Relaxed point defects in YAgSnSb (P4/nmm)

Each is one defect in a periodic cell, named by the atoms that it adds and removes. Nearby atoms may have rearranged, and its site needn't be the most stable one. Unless it was free, the lattice is the bulk crystal's, which may come from another functional.

One Y vacancy (Ag12Sb12Sn12Y11), relaxed in r2SCAN:
47
Lattice="-4.2786 8.5572 0 0 -4.2786 -10.6325 -8.5572 -4.2786 10.6325" pbc="T T T"
Sb -5.312 3.253 -8.609
Y -3.227 -3.2 -7.89
Y -3.202 1.069 -7.889
Sn -1.045 -3.198 -5.451
Sn -5.35 -3.211 -5.33
Sn -3.208 -1.068 -5.287
Sn -5.355 1.063 -5.347
Sn -7.487 3.217 -5.288
Sn -3.213 3.187 -5.275
Y -5.355 3.202 -2.766
Y -5.358 -5.357 -2.723
Y -5.347 -1.065 -2.748
Y -1.068 -1.051 -2.719
Sb -3.198 -3.207 -1.956
Sb -3.201 5.345 -1.978
Sb -7.5 -3.205 -1.944
Sb -7.484 1.069 -1.94
Sb -3.212 1.079 -1.944
Ag -7.49 -5.357 0.047
Ag -5.34 -3.245 0.016
Ag -11.775 -1.071 0.047
Ag -7.519 -1.089 0.02
Ag -3.178 -1.071 0.02
Ag -5.346 1.073 0.003
Ag -7.51 3.22 0.018
Ag -3.188 3.239 0.01
Ag -5.348 5.387 0.021
Ag -9.635 -3.208 0.053
Ag -9.626 1.064 0.053
Ag -1.072 1.064 0.06
Sb -5.351 -1.077 1.922
Sb -5.351 3.221 1.935
Sb -9.595 -5.389 1.981
Sb -9.674 -1.023 1.995
Sb -9.669 3.167 1.998
Y -7.5 -3.206 2.741
Y -7.476 1.063 2.739
Y -7.492 5.344 2.743
Sn -9.658 1.061 5.172
Sn -9.623 -3.216 5.278
Sn -5.345 -3.2 5.297
Sn -7.492 -1.075 5.342
Sn -7.504 3.196 5.341
Sn -11.762 3.216 5.363
Y -9.607 -1.09 7.904
Y -9.623 3.219 7.897
Sb -7.484 -3.218 8.723

One Ag vacancy (Ag11Sb12Sn12Y12), relaxed in r2SCAN:
47
Lattice="-4.2786 8.5572 0 0 -4.2786 -10.6325 -8.5572 -4.2786 10.6325" pbc="T T T"
Sb -5.363 3.2 -8.654
Y -3.214 -3.208 -7.867
Y -3.186 1.09 -7.885
Sn -5.353 -3.213 -5.334
Sn -1.061 -3.206 -5.337
Sn -3.214 -1.074 -5.29
Sn -5.342 1.073 -5.347
Sn -7.493 3.205 -5.274
Sn -3.2 3.213 -5.306
Y -5.345 -5.361 -2.715
Y -5.364 -1.046 -2.749
Y -1.045 -1.048 -2.744
Y -5.364 3.184 -2.747
Sb -7.488 -3.21 -1.977
Sb -3.2 -3.193 -1.975
Sb -3.212 5.331 -1.965
Sb -7.515 1.068 -1.864
Sb -3.207 1.069 -1.942
Ag -7.493 -5.341 -0.005
Ag -9.623 -3.218 -0.012
Ag -5.349 -3.199 -0.02
Ag -11.772 -1.08 0.003
Ag -7.486 -1.072 -0.005
Ag -3.208 -1.074 0
Ag -5.346 1.076 0.028
Ag -1.071 1.061 0.029
Ag -7.483 3.222 -0.003
Ag -3.21 3.214 0.002
Ag -5.35 5.348 0.004
Sb -9.621 -1.041 1.866
Sb -9.634 3.186 1.861
Sb -9.633 -5.345 1.966
Sb -5.348 -1.072 1.962
Sb -5.343 3.221 1.976
Y -7.489 -3.208 2.743
Y -11.754 1.07 2.722
Y -7.505 1.074 2.724
Y -7.517 5.332 2.754
Sn -9.628 -3.213 5.3
Sn -5.351 -3.201 5.323
Sn -7.494 -1.074 5.335
Sn -9.626 1.077 5.288
Sn -11.758 3.207 5.332
Sn -7.496 3.211 5.338
Y -9.609 -1.097 7.884
Y -9.628 3.217 7.911
Sb -7.456 -3.213 8.775

One Sn vacancy (Ag12Sb12Sn11Y12), relaxed in r2SCAN:
47
Lattice="-4.2786 8.5572 0 0 -4.2786 -10.6325 -8.5572 -4.2786 10.6325" pbc="T T T"
Sb -5.355 3.197 -8.706
Y -3.212 -3.215 -7.864
Y -3.208 1.08 -7.849
Sn -3.208 -5.344 -5.315
Sn -5.364 -3.19 -5.323
Sn -3.214 -1.078 -5.305
Sn -5.347 1.078 -5.319
Sn -3.124 3.226 -5.313
Sn -5.327 5.34 -5.324
Y -5.35 -5.343 -2.776
Y -5.352 -1.072 -2.771
Y -1.067 -1.075 -2.761
Y -5.34 3.215 -2.767
Sb -7.516 -3.211 -1.979
Sb -3.217 -3.219 -1.96
Sb -3.215 1.061 -1.963
Sb -3.162 5.357 -2.005
Sb -7.482 1.087 -1.948
Ag -7.482 -5.336 0.01
Ag -9.624 -3.186 0.029
Ag -5.36 -3.227 0.004
Ag -11.737 -1.079 0.002
Ag -7.511 -1.068 0
Ag -3.213 -1.078 -0.017
Ag -9.626 1.075 0.012
Ag -5.344 1.074 0.001
Ag -1.075 1.072 -0.005
Ag -7.508 3.217 0.021
Ag -3.2 3.228 -0.024
Ag -5.335 5.348 -0.035
Sb -5.346 -1.078 1.94
Sb -5.334 3.232 1.941
Sb -9.641 -5.334 1.957
Sb -9.627 -1.034 2.032
Sb -9.638 3.185 2.026
Y -11.831 1.061 2.723
Y -7.432 1.087 2.729
Y -7.494 -3.201 2.764
Y -7.493 5.351 2.78
Sn -9.523 -3.325 5.309
Sn -5.448 -3.083 5.294
Sn -7.627 -0.951 5.315
Sn -11.629 3.098 5.326
Sn -7.554 3.204 5.327
Y -9.63 -1.127 7.886
Y -9.609 3.265 7.885
Sb -7.479 -3.21 8.682

One Sb vacancy (Ag12Sb11Sn12Y12), relaxed in r2SCAN:
47
Lattice="-4.2786 8.5572 0 0 -4.2786 -10.6325 -8.5572 -4.2786 10.6325" pbc="T T T"
Sb -5.333 3.197 -8.762
Y -3.201 -3.205 -7.883
Y -3.209 1.068 -7.943
Sn -5.341 1.078 -5.365
Sn -5.345 -3.206 -5.346
Sn -3.208 -1.069 -5.329
Sn -7.486 3.203 -5.315
Sn -3.205 3.228 -5.259
Sn -5.326 5.349 -5.281
Y -5.341 -5.352 -2.784
Y -5.346 -1.064 -2.777
Y -1.132 -1.01 -2.769
Y -5.401 3.191 -2.759
Sb -7.512 -3.224 -1.954
Sb -3.18 -3.195 -1.951
Sb -7.487 1.069 -1.974
Sb -3.227 1.142 -1.966
Ag -9.756 -3.205 -0.169
Ag -11.765 -1.237 -0.185
Ag -3.207 3.386 -0.181
Ag -5.214 5.353 -0.171
Ag -7.463 -5.377 -0.027
Ag -5.348 -3.212 -0.011
Ag -7.47 -1.075 -0.005
Ag -3.228 -1.038 -0.018
Ag -9.628 1.08 -0.005
Ag -5.354 1.055 0
Ag -1.066 1.067 -0.023
Ag -7.509 3.214 -0.002
Sb -9.639 -5.332 1.864
Sb -9.646 -1.079 1.877
Sb -5.329 3.225 1.873
Sb -5.346 -1.075 1.964
Sb -9.632 3.215 1.968
Y -11.781 1.072 2.742
Y -7.474 5.347 2.734
Y -7.507 -3.205 2.756
Y -7.485 1.067 2.757
Sn -9.633 -3.208 5.276
Sn -7.494 -1.072 5.312
Sn -7.48 3.212 5.325
Sn -9.622 5.342 5.298
Sn -9.649 1.063 5.363
Sn -11.773 3.18 5.373
Y -9.564 -1.13 7.871
Y -9.569 3.228 7.87
Sb -7.469 -3.283 8.65
